Relaxed structures: Pnma IrSi(011) on Im-3m W(110)

2 cells of IrSi(011) on 11 of W(110), with [01-1] along [3-3-1]; the film is strained by +2.5% and −2.7% in the plane and +0.4% along its normal. The learned potential PET-MAD placed the film on the substrate, for up to three pairs of terminations. DFT then relaxed up to 6 Å on each side of the interface, with the rest of the substrate held and the rest of the film rigid, and the same atoms of each slab alone.

The interface (32 Ir, 32 Si and 66 W atoms), relaxed in r2SCAN+rVV10:
130
Lattice="-6.3832 2.5792 0 -4.5594 -10.3168 0 0 0 36" pbc="T T F"
W -6.382 -9.024 6.504
W -10.03 -6.445 6.504
W -7.294 -6.445 6.504
W -4.559 -6.445 6.504
W -8.206 -3.866 6.504
W -5.47 -3.866 6.504
W -2.735 -3.866 6.504
W -6.382 -1.287 6.504
W -3.647 -1.287 6.504
W -0.911 -1.287 6.504
W -4.559 1.292 6.504
W -4.558 -10.315 8.655
W -8.206 -7.736 8.655
W -5.47 -7.736 8.655
W -9.118 -5.157 8.655
W -6.382 -5.157 8.655
W -3.646 -5.157 8.655
W -7.294 -2.578 8.655
W -4.558 -2.578 8.655
W -1.823 -2.578 8.655
W -5.47 0.001 8.655
W -2.734 0.001 8.655
W -6.383 -9.027 10.883
W -10.031 -6.448 10.883
W -7.295 -6.448 10.883
W -4.559 -6.448 10.883
W -8.207 -3.869 10.883
W -5.471 -3.869 10.883
W -2.736 -3.869 10.883
W -6.383 -1.29 10.883
W -3.647 -1.29 10.883
W -0.912 -1.29 10.883
W -4.559 1.29 10.883
W -10.938 -7.734 13.114
W -8.213 -7.726 13.119
W -5.477 -7.732 13.125
W -9.122 -5.15 13.133
W -3.645 -5.167 13.135
W -6.382 -5.149 13.137
W -7.294 -2.588 13.132
W -4.555 -2.585 13.123
W -1.821 -2.589 13.118
W -5.474 -0.007 13.116
W -2.735 0.001 13.116
W -6.396 -9.025 15.315
W -3.639 -1.293 15.319
W -0.899 -1.286 15.335
W -4.576 1.273 15.334
W -10.046 -6.436 15.386
W -7.313 -6.43 15.373
W -4.56 -6.442 15.384
W -8.208 -3.872 15.416
W -5.482 -3.882 15.377
W -2.724 -3.883 15.363
W -6.367 -1.296 15.378
W -8.275 -7.816 17.467
W -5.52 -7.734 17.525
W -4.507 -2.582 17.509
W -1.749 -2.496 17.512
W -2.723 -0.005 17.535
W -3.663 -5.177 17.603
W -7.317 -2.588 17.614
W -5.418 0.046 17.642
W -0.049 -0.027 17.588
W -9.127 -5.133 17.712
W -6.372 -5.135 17.663
Si -7.55 -6.664 19.474
Si -2.474 -3.805 19.467
Si -4.463 -8.787 19.585
Si -5.585 -1.671 19.56
Ir -6.833 -9.069 19.831
Ir -3.259 -1.426 19.826
Ir -5.241 -6.582 20.017
Ir -4.76 -3.915 19.976
Ir -9.509 -8.066 20.092
Ir -6.952 0.093 20.226
Ir -7.391 -2.884 20.387
Ir -8.98 -5.188 20.63
Si -1.029 -0.342 21.111
Si -4.546 0.156 21.125
Si -3.3 -5.479 21.243
Si -6.624 -4.999 21.198
Si -3.812 -2.239 22.132
Si -6.087 -7.429 22.183
Si -9.706 -6.834 22.229
Si -7.376 -1.56 22.28
Ir -8.205 -8.521 22.874
Ir -5.912 -3.352 22.897
Ir -1.549 -2.006 23.019
Ir -3.86 -7.185 23.084
Ir -5.478 -9.571 23.282
Ir -7.524 -5.761 23.271
Ir -5.224 -0.592 23.3
Ir -3.195 -4.387 23.377
Si -8.114 -3.562 24.047
Si -5.839 1.594 24.049
Si -5.259 -5.508 24.067
Si -2.974 -0.355 24.051
Si -4.79 -7.941 25.087
Si -8.323 -7.355 25.088
Si -2.51 -2.783 25.087
Si -6.044 -2.197 25.088
Ir -6.874 -9.026 25.912
Ir -8.929 -5.164 25.9
Ir -4.595 -3.868 25.912
Ir -6.649 -0.005 25.9
Ir -10.541 -7.543 26.1
Ir -6.217 -6.279 26.089
Ir -8.262 -2.385 26.1
Ir -3.937 -1.12 26.089
Si -3.955 -6.057 26.872
Si -6.821 -4.086 26.889
Si -1.675 -0.899 26.872
Si -4.541 1.072 26.889
Si -7.037 -7.824 28.045
Si -9.919 -5.92 28.023
Si -4.757 -2.666 28.045
Si -7.64 -0.761 28.023
Ir -5.616 -9.635 28.633
Ir -7.608 -5.608 28.643
Ir -3.336 -4.476 28.633
Ir -5.329 -0.45 28.643
Ir -9.305 -8.055 28.898
Ir -4.977 -6.775 28.855
Ir -7.026 -2.897 28.898
Ir -2.697 -1.617 28.855
Si -5.539 -4.56 29.549
Si -9.102 -4.035 29.539
Si -3.259 0.599 29.549
Si -6.823 1.124 29.539

The strained slab of Pnma IrSi(011) alone (32 Ir and 32 Si atoms), relaxed in r2SCAN+rVV10:
64
Lattice="-6.3832 2.5792 0 -4.5594 -10.3168 0 0 0 23.04" pbc="T T F"
Si -4.49 -8.923 6.545
Si -7.327 -6.907 6.545
Si -2.21 -3.765 6.545
Si -5.047 -1.749 6.545
Ir -9.419 -8.044 7.159
Ir -5.058 -6.711 7.191
Ir -7.139 -2.885 7.159
Ir -2.778 -1.553 7.191
Ir -6.7 -9.025 7.505
Ir -8.796 -5.328 7.497
Ir -4.42 -3.867 7.505
Ir -6.516 -0.169 7.496
Si -3 -5.69 8.038
Si -0.72 -0.531 8.038
Si -6.483 -5.007 8.063
Si -4.203 0.151 8.063
Si -6.027 -7.444 9.21
Si -9.562 -6.886 9.199
Si -3.747 -2.286 9.21
Si -7.282 -1.728 9.199
Ir -8.11 -8.573 10.031
Ir -3.766 -7.253 10.034
Ir -5.83 -3.415 10.031
Ir -1.486 -2.095 10.034
Ir -5.401 -9.633 10.191
Ir -7.457 -5.802 10.198
Ir -3.121 -4.475 10.191
Ir -5.177 -0.643 10.198
Si -5.194 -5.576 10.989
Si -8.067 -3.609 10.984
Si -2.914 -0.418 10.989
Si -5.788 1.549 10.984
Si -4.828 -7.952 12.013
Si -8.361 -7.366 12.014
Si -2.548 -2.794 12.013
Si -6.082 -2.208 12.014
Ir -6.912 -9.037 12.837
Ir -8.967 -5.175 12.825
Ir -4.633 -3.879 12.837
Ir -6.687 -0.017 12.825
Ir -10.579 -7.554 13.025
Ir -6.255 -6.29 13.014
Ir -8.3 -2.396 13.025
Ir -3.975 -1.131 13.014
Si -3.993 -6.069 13.797
Si -6.859 -4.097 13.815
Si -1.713 -0.91 13.797
Si -4.579 1.061 13.815
Si -9.957 -5.931 14.948
Si -7.678 -0.773 14.948
Si -7.075 -7.835 14.97
Si -4.795 -2.677 14.97
Ir -5.654 -9.646 15.559
Ir -7.646 -5.62 15.569
Ir -3.374 -4.488 15.559
Ir -5.367 -0.461 15.569
Ir -9.343 -8.067 15.823
Ir -5.015 -6.787 15.78
Ir -7.064 -2.908 15.823
Ir -2.735 -1.628 15.78
Si -5.577 -4.571 16.474
Si -9.14 -4.046 16.464
Si -3.297 0.587 16.474
Si -6.861 1.112 16.464
